Relaxed surfaces of FeCo (Pm-3m)

Miller indices refer to the conventional cell with roughly a = 2.8 Å. A slab's termination, or an adsorbate's site, needn't be the most stable one. Unless it was free, the lattice is the bulk crystal's, which may come from another functional.

A (110) slab with CO added as an adsorbate (CCo20Fe20O, net moment 90.4 μB), relaxed in RPBE with the first 24 atoms held:
42
Lattice="5.7479 4.0644 0 -5.7479 4.0644 0 0 0 22.2688" pbc="T T F"
Fe 0 0 5.802
Fe -2.874 4.064 5.802
Fe 0 4.064 5.802
Fe 2.874 4.064 5.802
Co -1.437 2.032 5.935
Co 1.437 2.032 5.935
Co -1.437 6.097 5.935
Co 1.437 6.097 5.935
Fe -2.874 2.032 7.844
Fe 0 2.032 7.844
Fe 2.874 2.032 7.844
Fe 0 6.097 7.844
Co -4.311 4.064 7.852
Co -1.437 4.064 7.852
Co 1.437 4.064 7.852
Co 4.311 4.064 7.852
Fe 0 0 9.884
Co -1.437 2.032 9.884
Co 1.437 2.032 9.884
Fe -2.874 4.064 9.884
Fe 0 4.064 9.884
Fe 2.874 4.064 9.884
Co -1.437 6.097 9.884
Co 1.437 6.097 9.884
Fe -2.874 2.032 11.938
Fe 0 2.023 11.922
Fe 2.874 2.032 11.938
Co -4.305 4.064 11.898
Co -1.44 4.064 11.921
Co 1.439 4.064 11.921
Co 4.305 4.064 11.898
Fe 0 6.106 11.923
Co -1.423 2.039 13.841
Co 1.423 2.039 13.841
Co -1.423 6.089 13.842
Co 1.423 6.089 13.842
Fe -0.001 0.001 13.969
Fe -2.863 4.064 13.951
Fe 0 4.064 13.96
Fe 2.863 4.064 13.95
C -0.016 0.025 15.768
O -0.025 0.041 16.934

A (110) slab with CO added as an adsorbate (CCo20Fe20O, net moment 90.8 μB), relaxed in RPBE with the first 24 atoms held:
42
Lattice="5.7479 4.0644 0 -5.7479 4.0644 0 0 0 22.2688" pbc="T T F"
Fe 0 0 5.802
Fe -2.874 4.064 5.802
Fe 0 4.064 5.802
Fe 2.874 4.064 5.802
Co -1.437 2.032 5.935
Co 1.437 2.032 5.935
Co -1.437 6.097 5.935
Co 1.437 6.097 5.935
Fe -2.874 2.032 7.844
Fe 0 2.032 7.844
Fe 2.874 2.032 7.844
Fe 0 6.097 7.844
Co -4.311 4.064 7.852
Co -1.437 4.064 7.852
Co 1.437 4.064 7.852
Co 4.311 4.064 7.852
Fe 0 0 9.884
Co -1.437 2.032 9.884
Co 1.437 2.032 9.884
Fe -2.874 4.064 9.884
Fe 0 4.064 9.884
Fe 2.874 4.064 9.884
Co -1.437 6.097 9.884
Co 1.437 6.097 9.884
Fe -0.006 2.032 11.923
Fe 2.872 2.033 11.884
Co -4.313 4.072 11.927
Co -1.438 4.072 11.926
Co 1.434 4.057 11.927
Co 4.311 4.056 11.926
Fe 0.004 6.097 11.922
Fe 2.872 6.095 11.931
Co -1.428 2.03 13.828
Co 1.426 6.095 13.828
Co 1.488 2.032 13.867
Co -1.496 6.096 13.864
Fe -2.877 4.043 14.002
Fe -5.746 4.064 13.96
Fe -0.006 4.067 13.96
Fe 2.87 4.084 14.005
C 2.89 2.083 15.278
O 2.87 2.082 16.474

A (110) slab with CO added as an adsorbate (CCo20Fe20O, net moment 91 μB), relaxed in RPBE with the first 24 atoms held:
42
Lattice="5.7479 4.0644 0 -5.7479 4.0644 0 0 0 22.2688" pbc="T T F"
Fe 0 0 5.802
Fe -2.874 4.064 5.802
Fe 0 4.064 5.802
Fe 2.874 4.064 5.802
Co -1.437 2.032 5.935
Co 1.437 2.032 5.935
Co -1.437 6.097 5.935
Co 1.437 6.097 5.935
Fe -2.874 2.032 7.844
Fe 0 2.032 7.844
Fe 2.874 2.032 7.844
Fe 0 6.097 7.844
Co -4.311 4.064 7.852
Co -1.437 4.064 7.852
Co 1.437 4.064 7.852
Co 4.311 4.064 7.852
Fe 0 0 9.884
Co -1.437 2.032 9.884
Co 1.437 2.032 9.884
Fe -2.874 4.064 9.884
Fe 0 4.064 9.884
Fe 2.874 4.064 9.884
Co -1.437 6.097 9.884
Co 1.437 6.097 9.884
Fe -0.006 2.033 11.91
Co 1.437 4.043 11.933
Co -4.311 4.087 11.933
Co -1.437 4.065 11.925
Co 4.311 4.065 11.925
Fe -2.868 6.097 11.91
Fe 0.005 6.097 11.92
Fe 2.869 6.097 11.92
Co -1.453 2.033 13.82
Co -1.42 6.097 13.82
Co 1.437 6.098 13.826
Co 1.437 2.031 13.936
Fe -2.856 4.056 13.97
Fe -0.019 4.075 13.971
Fe 2.893 4.075 13.971
Fe 5.73 4.056 13.97
C 1.437 2.02 15.696
O 1.437 2.012 16.864
